Relaxed structures from a DFT study of these cases:
- a 2-atom Ni cluster on θ-TaN(0001), with a full layer of NH in the places of the next N
- a single Ni adatom on θ-TaN(0001), with a full layer of NH in the places of the next N
- a 3-atom Ni cluster on θ-TaN(0001), with a full layer of NH in the places of the next N
- a 4-atom Ni cluster on θ-TaN(0001), with a full layer of NH in the places of the next N
- a 5-atom Ni cluster on θ-TaN(0001), with a full layer of NH in the places of the next N
- a 6-atom Ni cluster on θ-TaN(0001), with a full layer of NH in the places of the next N

They can include metastable forms and reference structures, such as a clean host or a free molecule. Learned potentials proposed many of the starting structures, and made any amorphous part.

A slab (H12N48Ni5Ta48, net moment 3.7 μB), relaxed in PBEsol with the first 36 atoms held:
113
Lattice="10.1499 0 0 -5.0749 8.79 0 0 0 29.4" pbc="T T F"
Ta 0 0 2
Ta 5.075 0 2
Ta 2.537 1.465 2
Ta 7.612 1.465 2
Ta 0 2.93 2
Ta 5.075 2.93 2
Ta -2.538 4.395 2
Ta 2.537 4.395 2
Ta 0 5.86 2
Ta 5.075 5.86 2
Ta -2.538 7.325 2
Ta 2.537 7.325 2
N 3.383 0 3.44
N 8.458 0 3.44
N 0.846 1.465 3.44
N 5.921 1.465 3.44
N -1.692 2.93 3.44
N 3.383 2.93 3.44
N 0.846 4.395 3.44
N 5.921 4.395 3.44
N -1.692 5.86 3.44
N 3.383 5.86 3.44
N -4.229 7.325 3.44
N 0.846 7.325 3.44
Ta 0 0 4.88
Ta 5.075 0 4.88
Ta 2.537 1.465 4.88
Ta 7.612 1.465 4.88
Ta 0 2.93 4.88
Ta 5.075 2.93 4.88
Ta -2.538 4.395 4.88
Ta 2.537 4.395 4.88
Ta 0 5.86 4.88
Ta 5.075 5.86 4.88
Ta -2.538 7.325 4.88
Ta 2.537 7.325 4.88
N 3.382 0 6.309
N 8.458 -0.001 6.31
N 0.847 1.465 6.309
N 5.921 1.465 6.308
N -1.692 2.93 6.309
N 3.383 2.931 6.31
N 0.847 4.396 6.307
N 5.92 4.395 6.31
N -1.692 5.858 6.309
N 3.382 5.861 6.31
N -4.23 7.326 6.308
N 0.846 7.324 6.31
Ta 0.001 0.002 7.758
Ta 5.076 0 7.753
Ta 2.543 1.464 7.759
Ta 7.612 1.466 7.755
Ta 0.003 2.929 7.754
Ta 5.074 2.929 7.758
Ta 2.539 4.398 7.757
Ta 7.608 4.391 7.758
Ta -0.001 5.86 7.756
Ta 5.073 5.86 7.758
Ta -2.538 7.324 7.755
Ta 2.537 7.33 7.761
N 8.461 0.011 9.166
N 0.858 1.458 9.16
N 5.921 1.467 9.157
N 3.392 2.925 9.166
N 8.45 2.923 9.158
N 0.848 4.4 9.152
N 5.91 4.393 9.164
N -1.706 5.853 9.16
N 3.385 5.875 9.162
N -4.229 7.324 9.162
N 0.845 7.334 9.165
N -1.69 8.781 9.158
Ta 0.01 0.005 10.616
Ta 2.545 1.456 10.626
Ta 7.619 1.473 10.631
Ta 0.016 2.927 10.6
Ta 5.068 2.935 10.638
Ta 2.541 4.408 10.612
Ta 7.6 4.394 10.622
Ta -0.009 5.858 10.612
Ta 5.063 5.869 10.613
Ta -2.547 7.306 10.61
Ta 2.54 7.337 10.633
Ta -0.009 8.772 10.623
N 0.845 1.468 11.846
N -1.623 2.974 11.816
N 3.329 2.954 11.846
N 0.848 4.396 11.834
N 0.853 7.27 11.844
N 3.391 0.028 11.927
N 5.915 1.459 11.87
N 5.943 4.391 11.95
N -1.688 5.856 11.852
N 3.38 5.861 11.855
N 5.917 7.324 11.857
N 3.372 8.774 11.946
H -2.104 8.259 12.694
H 5.737 4.989 12.772
H 3.892 8.639 12.839
H 0.842 1.516 12.867
H 3.326 2.939 12.869
H -1.629 2.966 12.854
H 0.837 4.386 12.854
H -1.682 5.79 12.872
H 3.338 5.858 12.876
H 0.838 7.289 12.87
H 5.913 7.328 12.88
Ni 4.748 0.701 13.159
Ni 6.052 2.884 13.219
Ni 7.227 0.909 13.255
H 4.345 0.595 14.703
Ni 7.655 2.523 14.849
Ni 5.753 1.421 15.041

A slab (H12N48Ni5Ta48, net moment 5.4 μB), relaxed in PBEsol with the first 36 atoms held:
113
Lattice="10.1499 0 0 -5.0749 8.79 0 0 0 29.4" pbc="T T F"
Ta 0 0 2
Ta 5.075 0 2
Ta 2.537 1.465 2
Ta 7.612 1.465 2
Ta 0 2.93 2
Ta 5.075 2.93 2
Ta -2.538 4.395 2
Ta 2.537 4.395 2
Ta 0 5.86 2
Ta 5.075 5.86 2
Ta -2.538 7.325 2
Ta 2.537 7.325 2
N 3.383 0 3.44
N 8.458 0 3.44
N 0.846 1.465 3.44
N 5.921 1.465 3.44
N -1.692 2.93 3.44
N 3.383 2.93 3.44
N 0.846 4.395 3.44
N 5.921 4.395 3.44
N -1.692 5.86 3.44
N 3.383 5.86 3.44
N -4.229 7.325 3.44
N 0.846 7.325 3.44
Ta 0 0 4.88
Ta 5.075 0 4.88
Ta 2.537 1.465 4.88
Ta 7.612 1.465 4.88
Ta 0 2.93 4.88
Ta 5.075 2.93 4.88
Ta -2.538 4.395 4.88
Ta 2.537 4.395 4.88
Ta 0 5.86 4.88
Ta 5.075 5.86 4.88
Ta -2.538 7.325 4.88
Ta 2.537 7.325 4.88
N 3.386 0 6.31
N 8.457 0 6.309
N 0.848 1.466 6.307
N 5.92 1.465 6.31
N 3.382 2.931 6.308
N 8.457 2.928 6.31
N 0.845 4.394 6.308
N 5.921 4.396 6.308
N -1.692 5.859 6.309
N 3.382 5.862 6.31
N -4.227 7.324 6.307
N 0.845 7.325 6.31
Ta 0 0 7.752
Ta 5.079 0 7.763
Ta 2.541 1.466 7.757
Ta 7.609 1.462 7.76
Ta -0.001 2.928 7.756
Ta 5.074 2.931 7.757
Ta 2.535 4.397 7.758
Ta 7.61 4.392 7.758
Ta -0.001 5.859 7.757
Ta 5.074 5.862 7.756
Ta -2.534 7.324 7.758
Ta 2.534 7.328 7.76
N 3.393 0 9.165
N 8.461 0 9.156
N 0.853 1.462 9.151
N 5.918 1.469 9.162
N 3.382 2.937 9.158
N 8.453 2.918 9.162
N 0.841 4.391 9.157
N 5.916 4.399 9.156
N -1.694 5.853 9.158
N 3.378 5.872 9.161
N -4.222 7.329 9.151
N 0.843 7.322 9.162
Ta 0.022 0.001 10.587
Ta 5.071 0 10.632
Ta 2.547 1.466 10.619
Ta 7.613 1.467 10.626
Ta -0.003 2.92 10.614
Ta 5.066 2.95 10.601
Ta 2.534 4.404 10.619
Ta 7.608 4.386 10.62
Ta -0.009 5.84 10.602
Ta 5.071 5.87 10.613
Ta -2.529 7.324 10.62
Ta 2.538 7.323 10.627
N 0.848 1.462 11.836
N 3.385 2.937 11.845
N 0.843 4.392 11.843
N 5.917 4.399 11.843
N -1.69 5.853 11.845
N -4.228 7.328 11.837
N 3.376 0.001 11.856
N 5.901 1.483 11.898
N -1.682 2.934 11.853
N 3.393 5.856 11.853
N 0.827 7.307 11.9
N 3.417 8.789 11.876
H 5.667 1.878 12.823
H 0.593 6.91 12.824
H 3.95 8.786 12.797
H 3.39 0.001 12.879
Ni 6.798 -0.001 12.936
H 0.79 1.399 12.863
H -1.662 2.879 12.88
H 3.36 2.948 12.865
H 0.831 4.353 12.864
H 5.903 4.436 12.864
H -1.714 5.843 12.866
H 3.412 5.913 12.88
H 5.86 7.392 12.864
Ni 7.872 1.091 14.708
Ni 2.767 7.684 14.716
Ni 4.723 8.756 14.882
Ni 5.905 0.02 15.058

A slab (H12N48Ni5Ta48, net moment 4.4 μB), relaxed in PBEsol with the first 36 atoms held:
113
Lattice="10.1499 0 0 -5.0749 8.79 0 0 0 29.4" pbc="T T F"
Ta 0 0 2
Ta 5.075 0 2
Ta 2.537 1.465 2
Ta 7.612 1.465 2
Ta 0 2.93 2
Ta 5.075 2.93 2
Ta -2.538 4.395 2
Ta 2.537 4.395 2
Ta 0 5.86 2
Ta 5.075 5.86 2
Ta -2.538 7.325 2
Ta 2.537 7.325 2
N 3.383 0 3.44
N 8.458 0 3.44
N 0.846 1.465 3.44
N 5.921 1.465 3.44
N -1.692 2.93 3.44
N 3.383 2.93 3.44
N 0.846 4.395 3.44
N 5.921 4.395 3.44
N -1.692 5.86 3.44
N 3.383 5.86 3.44
N -4.229 7.325 3.44
N 0.846 7.325 3.44
Ta 0 0 4.88
Ta 5.075 0 4.88
Ta 2.537 1.465 4.88
Ta 7.612 1.465 4.88
Ta 0 2.93 4.88
Ta 5.075 2.93 4.88
Ta -2.538 4.395 4.88
Ta 2.537 4.395 4.88
Ta 0 5.86 4.88
Ta 5.075 5.86 4.88
Ta -2.538 7.325 4.88
Ta 2.537 7.325 4.88
N 3.385 0 6.31
N 8.457 0 6.31
N 0.847 1.465 6.308
N 5.92 1.465 6.311
N 3.383 2.93 6.309
N 8.456 2.928 6.31
N 0.845 4.393 6.308
N 5.92 4.395 6.309
N -1.693 5.859 6.308
N 3.382 5.862 6.31
N -4.228 7.325 6.309
N 0.846 7.326 6.31
Ta 5.079 0 7.763
Ta 2.541 1.464 7.757
Ta 7.608 1.463 7.762
Ta -0.001 2.924 7.756
Ta 5.072 2.932 7.757
Ta 2.535 4.397 7.757
Ta 7.609 4.393 7.756
Ta 0.001 5.858 7.754
Ta 5.071 5.862 7.756
Ta -2.533 7.323 7.757
Ta 2.535 7.327 7.761
Ta 5.074 8.787 7.753
N 0.852 1.454 9.153
N 5.917 1.472 9.165
N 3.382 2.938 9.159
N 8.448 2.919 9.164
N 0.847 4.384 9.152
N 5.909 4.405 9.158
N -1.693 5.854 9.152
N 3.376 5.878 9.169
N -4.225 7.32 9.157
N 0.853 7.324 9.167
N -1.676 8.788 9.163
N 3.379 8.782 9.173
Ta 5.082 0.008 10.628
Ta 2.549 1.461 10.615
Ta 7.601 1.48 10.637
Ta -0.006 2.912 10.614
Ta 5.059 2.956 10.614
Ta 2.528 4.397 10.617
Ta 7.604 4.394 10.611
Ta -0.003 5.826 10.594
Ta 5.072 5.873 10.613
Ta -2.524 7.322 10.619
Ta 2.546 7.329 10.645
Ta -5.049 8.779 10.596
N 0.855 1.461 11.842
N 3.376 2.926 11.85
N -1.68 2.957 11.848
N 0.829 4.363 11.835
N -1.695 5.851 11.84
N -4.221 7.33 11.847
N 8.507 0.06 11.894
N 5.891 1.487 11.94
N 5.916 4.406 11.854
N 3.329 5.827 11.949
N 0.754 7.243 11.902
N -1.69 8.785 11.856
H 9.139 0.075 12.733
H 3.983 5.647 12.734
H 5.533 1.948 12.795
H 0.223 7.359 12.799
H 3.391 0.021 12.879
H 0.875 1.475 12.865
H -1.688 2.93 12.869
H 3.33 2.965 12.87
H 0.839 4.397 12.858
H 5.984 4.409 12.874
H -1.671 5.824 12.861
H -4.205 7.347 12.871
Ni 6.977 0.296 13.019
Ni 2.172 6.745 13.267
Ni 3.238 8.21 14.739
Ni 1.036 7.946 14.904
Ni 2.448 6.252 15.466

A slab (H12N48Ni5Ta48, net moment 5.7 μB), relaxed in PBEsol with the first 36 atoms held:
113
Lattice="10.1499 0 0 -5.0749 8.79 0 0 0 29.4" pbc="T T F"
Ta 0 0 2
Ta 5.075 0 2
Ta 2.537 1.465 2
Ta 7.612 1.465 2
Ta 0 2.93 2
Ta 5.075 2.93 2
Ta -2.538 4.395 2
Ta 2.537 4.395 2
Ta 0 5.86 2
Ta 5.075 5.86 2
Ta -2.538 7.325 2
Ta 2.537 7.325 2
N 3.383 0 3.44
N 8.458 0 3.44
N 0.846 1.465 3.44
N 5.921 1.465 3.44
N -1.692 2.93 3.44
N 3.383 2.93 3.44
N 0.846 4.395 3.44
N 5.921 4.395 3.44
N -1.692 5.86 3.44
N 3.383 5.86 3.44
N -4.229 7.325 3.44
N 0.846 7.325 3.44
Ta 0 0 4.88
Ta 5.075 0 4.88
Ta 2.537 1.465 4.88
Ta 7.612 1.465 4.88
Ta 0 2.93 4.88
Ta 5.075 2.93 4.88
Ta -2.538 4.395 4.88
Ta 2.537 4.395 4.88
Ta 0 5.86 4.88
Ta 5.075 5.86 4.88
Ta -2.538 7.325 4.88
Ta 2.537 7.325 4.88
N 3.383 0 6.309
N 8.459 0 6.309
N 0.846 1.463 6.308
N 5.92 1.465 6.309
N 3.384 2.929 6.309
N 8.457 2.93 6.307
N 0.846 4.395 6.306
N 5.919 4.395 6.309
N -1.693 5.861 6.307
N 3.384 5.861 6.309
N -4.23 7.325 6.31
N 0.846 7.327 6.308
Ta 0 -0.001 7.76
Ta 5.075 0.001 7.759
Ta 2.538 1.464 7.758
Ta 7.612 1.465 7.759
Ta 0 2.929 7.753
Ta 5.075 2.93 7.76
Ta 2.539 4.395 7.756
Ta 7.611 4.395 7.756
Ta 0 5.861 7.753
Ta 5.074 5.86 7.76
Ta -2.538 7.325 7.759
Ta 2.538 7.326 7.758
N -1.692 2.931 9.149
N 0.845 4.395 9.145
N -1.691 5.86 9.149
N 0.846 7.325 9.15
N 8.459 0.002 9.158
N 0.845 1.465 9.151
N 5.921 1.466 9.16
N 3.382 2.93 9.157
N 5.919 4.395 9.158
N 3.381 5.861 9.156
N -4.229 7.325 9.161
N -1.69 8.788 9.159
Ta 0 0.003 10.623
Ta 2.538 1.464 10.617
Ta 7.614 1.467 10.619
Ta -0.001 2.929 10.602
Ta 5.074 2.931 10.621
Ta -2.536 4.395 10.61
Ta 2.537 4.395 10.607
Ta 0 5.859 10.6
Ta 5.072 5.86 10.622
Ta -2.536 7.323 10.62
Ta 2.535 7.326 10.616
Ta 0.001 8.787 10.62
N 0.851 1.466 11.836
N 5.921 1.466 11.845
N -1.69 2.933 11.827
N 3.377 2.93 11.842
N 0.846 4.394 11.814
N 5.922 4.395 11.842
N -1.69 5.856 11.83
N 3.377 5.859 11.841
N -4.229 7.324 11.846
N 0.846 7.32 11.831
N -1.692 8.789 11.844
N 3.382 8.788 11.844
H 8.456 0 12.866
H 5.931 1.466 12.867
H 0.834 1.578 12.873
H -1.626 2.997 12.873
H 3.317 2.951 12.864
H 0.822 4.387 12.86
H 5.971 4.394 12.864
H -1.608 5.811 12.868
H 3.308 5.841 12.863
H 0.809 7.194 12.871
H -4.218 7.324 12.867
H -1.69 8.777 12.866
Ni 0.658 2.526 14.853
Ni -0.883 5.263 14.923
Ni 0.734 6.76 14.927
Ni -1.419 3.172 14.971
Ni 1.235 4.608 14.957

A slab (H12N48Ni5Ta48, net moment 1.3 μB), relaxed in r2SCAN+rVV10 with the first 36 atoms held:
113
Lattice="10.1499 0 0 -5.0749 8.79 0 0 0 29.4" pbc="T T F"
Ta 0 0 2
Ta 5.075 0 2
Ta 2.537 1.465 2
Ta 7.612 1.465 2
Ta 0 2.93 2
Ta 5.075 2.93 2
Ta -2.538 4.395 2
Ta 2.537 4.395 2
Ta 0 5.86 2
Ta 5.075 5.86 2
Ta -2.538 7.325 2
Ta 2.537 7.325 2
N 3.383 0 3.44
N 8.458 0 3.44
N 0.846 1.465 3.44
N 5.921 1.465 3.44
N -1.692 2.93 3.44
N 3.383 2.93 3.44
N 0.846 4.395 3.44
N 5.921 4.395 3.44
N -1.692 5.86 3.44
N 3.383 5.86 3.44
N -4.229 7.325 3.44
N 0.846 7.325 3.44
Ta 0 0 4.88
Ta 5.075 0 4.88
Ta 2.537 1.465 4.88
Ta 7.612 1.465 4.88
Ta 0 2.93 4.88
Ta 5.075 2.93 4.88
Ta -2.538 4.395 4.88
Ta 2.537 4.395 4.88
Ta 0 5.86 4.88
Ta 5.075 5.86 4.88
Ta -2.538 7.325 4.88
Ta 2.537 7.325 4.88
N 3.383 -0.001 6.315
N 8.458 0 6.316
N 0.846 1.465 6.314
N 5.92 1.465 6.315
N -1.692 2.93 6.314
N 3.384 2.929 6.315
N 0.846 4.395 6.312
N 5.92 4.395 6.315
N -1.693 5.861 6.315
N 3.384 5.861 6.314
N -4.229 7.325 6.315
N 0.846 7.326 6.314
Ta 0 0.001 7.77
Ta 5.074 0.001 7.771
Ta 2.538 1.465 7.769
Ta 7.614 1.466 7.77
Ta -0.001 2.93 7.765
Ta 5.077 2.93 7.771
Ta -2.538 4.396 7.769
Ta 2.538 4.393 7.766
Ta -0.002 5.86 7.766
Ta 5.075 5.86 7.771
Ta -2.539 7.327 7.771
Ta 2.537 7.324 7.771
N 3.385 0.003 9.176
N 8.458 -0.001 9.176
N 0.841 1.473 9.179
N 5.926 1.462 9.178
N -1.683 2.93 9.179
N 3.385 2.93 9.17
N 0.841 4.388 9.174
N 5.923 4.398 9.176
N -1.693 5.861 9.17
N 3.384 5.855 9.175
N 0.841 7.324 9.175
N 5.916 7.328 9.178
Ta 5.071 0.001 10.641
Ta 10.135 0.009 10.639
Ta 2.543 1.482 10.639
Ta 7.628 1.456 10.639
Ta 0 2.93 10.642
Ta 5.078 2.929 10.648
Ta -2.526 4.409 10.639
Ta 2.548 4.37 10.626
Ta -0.028 5.858 10.626
Ta 5.078 5.857 10.641
Ta -2.541 7.329 10.649
Ta 2.537 7.323 10.646
N 3.376 0 11.874
N 0.862 1.447 11.922
N 5.929 1.464 11.873
N 3.393 2.927 11.87
N 8.435 2.935 11.921
N 0.866 4.432 11.899
N 5.924 4.388 11.874
N -1.699 5.867 11.871
N 3.371 5.857 11.866
N 0.85 7.314 11.866
N 5.915 7.331 11.874
N 3.377 8.779 11.869
H 1.077 4.801 12.834
H 8.461 0.007 12.883
H 1.033 1.13 12.879
H 5.922 1.449 12.886
H 8.078 2.922 12.88
H 3.33 2.955 12.889
H 5.914 4.4 12.887
H -1.642 5.824 12.889
H 3.359 5.828 12.883
H 0.828 7.288 12.882
H 5.906 7.316 12.887
H -1.682 8.787 12.888
Ni 0.034 2.984 13.251
Ni 1.602 3.317 14.923
Ni -0.498 4.497 14.919
Ni 1.509 5.595 15.126
Ni -0.357 2.291 15.383

A slab (H12N48Ni5Ta48, net moment 5.6 μB), relaxed in RPBE with the first 36 atoms held:
113
Lattice="10.1499 0 0 -5.0749 8.79 0 0 0 29.4" pbc="T T F"
Ta 0 0 2
Ta 5.075 0 2
Ta 2.537 1.465 2
Ta 7.612 1.465 2
Ta 0 2.93 2
Ta 5.075 2.93 2
Ta -2.538 4.395 2
Ta 2.537 4.395 2
Ta 0 5.86 2
Ta 5.075 5.86 2
Ta -2.538 7.325 2
Ta 2.537 7.325 2
N 3.383 0 3.44
N 8.458 0 3.44
N 0.846 1.465 3.44
N 5.921 1.465 3.44
N -1.692 2.93 3.44
N 3.383 2.93 3.44
N 0.846 4.395 3.44
N 5.921 4.395 3.44
N -1.692 5.86 3.44
N 3.383 5.86 3.44
N -4.229 7.325 3.44
N 0.846 7.325 3.44
Ta 0 0 4.88
Ta 5.075 0 4.88
Ta 2.537 1.465 4.88
Ta 7.612 1.465 4.88
Ta 0 2.93 4.88
Ta 5.075 2.93 4.88
Ta -2.538 4.395 4.88
Ta 2.537 4.395 4.88
Ta 0 5.86 4.88
Ta 5.075 5.86 4.88
Ta -2.538 7.325 4.88
Ta 2.537 7.325 4.88
N 3.383 0 6.335
N 8.458 0 6.336
N 0.846 1.465 6.335
N 5.921 1.466 6.336
N -1.692 2.93 6.335
N 3.383 2.93 6.336
N 0.846 4.395 6.335
N 5.92 4.395 6.335
N -1.692 5.86 6.335
N 3.383 5.86 6.336
N -4.23 7.325 6.335
N 0.846 7.325 6.335
Ta 0 0 7.815
Ta 5.075 0.001 7.814
Ta 2.537 1.465 7.815
Ta 7.612 1.465 7.815
Ta 0 2.929 7.814
Ta 5.074 2.93 7.815
Ta -2.538 4.395 7.813
Ta 2.537 4.395 7.815
Ta 0 5.86 7.813
Ta 5.074 5.86 7.814
Ta -2.538 7.325 7.813
Ta 2.537 7.325 7.815
N 3.384 0 9.239
N 8.458 0.001 9.241
N 0.846 1.464 9.24
N 5.921 1.466 9.24
N -1.691 2.931 9.238
N 3.383 2.93 9.241
N 0.845 4.395 9.238
N 5.92 4.396 9.239
N -1.692 5.86 9.237
N 3.382 5.86 9.24
N -4.23 7.324 9.239
N 0.845 7.326 9.239
Ta 5.076 0.002 10.724
Ta 2.538 1.464 10.728
Ta 7.614 1.467 10.728
Ta 0.001 2.929 10.724
Ta 5.075 2.932 10.728
Ta -2.538 4.395 10.722
Ta 2.536 4.395 10.727
Ta 0 5.861 10.722
Ta 5.072 5.86 10.727
Ta -2.538 7.325 10.722
Ta 2.536 7.326 10.727
Ta -5.075 8.789 10.727
N 8.458 0.001 11.982
N 0.846 1.464 11.98
N 5.921 1.466 11.981
N -1.691 2.933 11.978
N 3.383 2.93 11.982
N 0.843 4.395 11.977
N 5.921 4.397 11.979
N -1.692 5.861 11.973
N 3.381 5.861 11.982
N -4.228 7.324 11.979
N 0.843 7.326 11.978
N -1.691 8.787 11.978
H 8.455 0 13
H 0.842 1.474 12.998
H 5.918 1.457 12.998
H 3.377 2.929 13
H -1.679 2.971 12.996
H 0.808 4.407 12.996
H 5.948 4.41 12.998
H -1.689 5.858 12.995
H 3.379 5.86 13
H -4.202 7.312 12.997
H 0.81 7.315 12.997
H -1.681 8.751 12.997
Ni -0.401 5.879 15.743
Ni -2.421 4.637 15.964
Ni -2.471 7.01 16.037
Ni -0.405 3.666 16.116
Ni -0.504 8.076 16.196

A slab (H12N48Ni5Ta48, net moment 8.9 μB), relaxed in r2SCAN+rVV10 with the first 36 atoms held:
113
Lattice="10.1499 0 0 -5.0749 8.79 0 0 0 29.4" pbc="T T F"
Ta 0 0 2
Ta 5.075 0 2
Ta 2.537 1.465 2
Ta 7.612 1.465 2
Ta 0 2.93 2
Ta 5.075 2.93 2
Ta -2.538 4.395 2
Ta 2.537 4.395 2
Ta 0 5.86 2
Ta 5.075 5.86 2
Ta -2.538 7.325 2
Ta 2.537 7.325 2
N 3.383 0 3.44
N 8.458 0 3.44
N 0.846 1.465 3.44
N 5.921 1.465 3.44
N -1.692 2.93 3.44
N 3.383 2.93 3.44
N 0.846 4.395 3.44
N 5.921 4.395 3.44
N -1.692 5.86 3.44
N 3.383 5.86 3.44
N -4.229 7.325 3.44
N 0.846 7.325 3.44
Ta 0 0 4.88
Ta 5.075 0 4.88
Ta 2.537 1.465 4.88
Ta 7.612 1.465 4.88
Ta 0 2.93 4.88
Ta 5.075 2.93 4.88
Ta -2.538 4.395 4.88
Ta 2.537 4.395 4.88
Ta 0 5.86 4.88
Ta 5.075 5.86 4.88
Ta -2.538 7.325 4.88
Ta 2.537 7.325 4.88
N 0.845 1.468 6.315
N 5.92 1.462 6.314
N -1.691 2.932 6.319
N 3.381 2.932 6.314
N 0.846 4.394 6.318
N 5.923 4.396 6.314
N -1.694 5.86 6.317
N 3.381 5.86 6.32
N -4.227 7.324 6.314
N 0.846 7.326 6.319
N -1.691 8.788 6.319
N 3.381 8.788 6.314
Ta 0 0 7.762
Ta 5.075 0 7.776
Ta 2.538 1.465 7.767
Ta 7.613 1.465 7.765
Ta 0 2.929 7.776
Ta 5.076 2.93 7.762
Ta 2.538 4.395 7.775
Ta 7.612 4.394 7.775
Ta 0 5.859 7.756
Ta 5.074 5.861 7.767
Ta -2.538 7.325 7.773
Ta 2.537 7.325 7.776
N 8.45 0.001 9.172
N 0.851 1.475 9.174
N 5.927 1.458 9.172
N -1.691 2.931 9.192
N 3.375 2.929 9.173
N 0.849 4.39 9.183
N 5.927 4.403 9.174
N -1.698 5.861 9.18
N 3.377 5.862 9.193
N -4.225 7.318 9.172
N 0.846 7.326 9.182
N -1.688 8.787 9.193
Ta 0.003 0.002 10.612
Ta 2.547 1.447 10.627
Ta 7.62 1.476 10.622
Ta 5.077 2.931 10.612
Ta -0.005 5.859 10.554
Ta 5.055 5.859 10.627
Ta 5.096 0.014 10.688
Ta 0.018 2.914 10.686
Ta 2.549 4.372 10.679
Ta 7.59 4.402 10.682
Ta -2.56 7.325 10.674
Ta 2.539 7.354 10.688
N 8.504 0.034 11.864
N 0.855 1.419 11.865
N 5.929 1.519 11.864
N 3.424 2.896 11.862
N 5.878 4.379 11.864
N 5.873 7.342 11.861
N 3.383 0.003 11.969
N 8.45 2.913 11.957
N 3.392 5.861 11.97
N -2.115 5.866 12.249
N 1.071 4.027 12.262
N 1.079 7.722 12.331
Ni 1.42 5.872 12.62
Ni -0.691 7.084 12.627
Ni -0.736 4.579 12.72
H 8.562 0.033 12.875
H 3.196 0.313 12.919
H 0.817 1.394 12.877
H 5.901 1.569 12.875
H 8.256 2.59 12.901
H 3.475 2.904 12.874
H 5.879 4.334 12.876
H 3.753 5.858 12.922
H 5.856 7.388 12.872
H 1.436 3.436 13.004
H -2.808 5.884 12.992
H 1.445 8.357 13.034
Ni 0.1 5.953 14.563
Ni -1.119 4.245 15.09

A slab (H12N48Ni5Ta48, net moment 3.8 μB), relaxed in RPBE with the first 36 atoms held:
113
Lattice="10.1499 0 0 -5.0749 8.79 0 0 0 29.4" pbc="T T F"
Ta 0 0 2
Ta 5.075 0 2
Ta 2.537 1.465 2
Ta 7.612 1.465 2
Ta 0 2.93 2
Ta 5.075 2.93 2
Ta -2.538 4.395 2
Ta 2.537 4.395 2
Ta 0 5.86 2
Ta 5.075 5.86 2
Ta -2.538 7.325 2
Ta 2.537 7.325 2
N 3.383 0 3.44
N 8.458 0 3.44
N 0.846 1.465 3.44
N 5.921 1.465 3.44
N -1.692 2.93 3.44
N 3.383 2.93 3.44
N 0.846 4.395 3.44
N 5.921 4.395 3.44
N -1.692 5.86 3.44
N 3.383 5.86 3.44
N -4.229 7.325 3.44
N 0.846 7.325 3.44
Ta 0 0 4.88
Ta 5.075 0 4.88
Ta 2.537 1.465 4.88
Ta 7.612 1.465 4.88
Ta 0 2.93 4.88
Ta 5.075 2.93 4.88
Ta -2.538 4.395 4.88
Ta 2.537 4.395 4.88
Ta 0 5.86 4.88
Ta 5.075 5.86 4.88
Ta -2.538 7.325 4.88
Ta 2.537 7.325 4.88
N 0.846 1.468 6.336
N 5.92 1.463 6.336
N -1.691 2.932 6.341
N 3.381 2.931 6.336
N 0.847 4.393 6.339
N 5.923 4.396 6.337
N -1.694 5.86 6.339
N 3.381 5.86 6.342
N -4.227 7.324 6.336
N 0.847 7.327 6.339
N -1.691 8.788 6.342
N 3.381 8.788 6.336
Ta 0 0.001 7.807
Ta 5.075 0 7.82
Ta 2.539 1.464 7.812
Ta 7.613 1.466 7.809
Ta 0 2.929 7.819
Ta 5.075 2.93 7.807
Ta -2.538 4.395 7.819
Ta 2.538 4.394 7.819
Ta 0 5.86 7.796
Ta 5.073 5.861 7.812
Ta -2.538 7.325 7.819
Ta 2.537 7.326 7.82
N 8.447 0.001 9.239
N 0.852 1.476 9.241
N 5.926 1.456 9.239
N 3.373 2.93 9.24
N 0.847 4.393 9.239
N 5.927 4.406 9.241
N -1.695 5.86 9.24
N -4.224 7.316 9.24
N 0.845 7.323 9.242
N -1.69 2.933 9.259
N 3.376 5.863 9.26
N -1.686 8.786 9.26
Ta -0.005 5.853 10.637
Ta 0.001 0.003 10.695
Ta 2.546 1.449 10.712
Ta 7.618 1.474 10.705
Ta 5.076 2.934 10.695
Ta 5.057 5.859 10.711
Ta 5.097 0.005 10.783
Ta 0.015 2.929 10.781
Ta 2.538 4.379 10.774
Ta 7.604 4.407 10.782
Ta -2.553 7.318 10.775
Ta 2.53 7.346 10.784
N 8.503 0.035 11.969
N 0.852 1.417 11.972
N 5.927 1.522 11.969
N 3.428 2.898 11.969
N 5.875 4.377 11.972
N 5.869 7.347 11.969
N 3.375 0.012 12.087
N 8.443 2.905 12.066
N 3.397 5.859 12.085
N 1.077 4.019 12.416
N -2.133 5.873 12.417
N 1.081 7.734 12.502
Ni 1.415 5.876 12.765
Ni -0.695 7.098 12.762
Ni -0.736 4.585 12.872
H 8.564 0.051 12.985
H 3.192 0.32 13.044
H 0.82 1.385 12.989
H 5.911 1.582 12.985
H 8.272 2.604 13.028
H 3.48 2.895 12.986
H 5.86 4.333 12.989
H 3.753 5.853 13.043
H 5.84 7.391 12.986
H 1.436 3.429 13.168
H -2.825 5.891 13.167
H 1.446 8.366 13.217
Ni 0.023 5.918 14.785
Ni -0.945 4.051 15.377
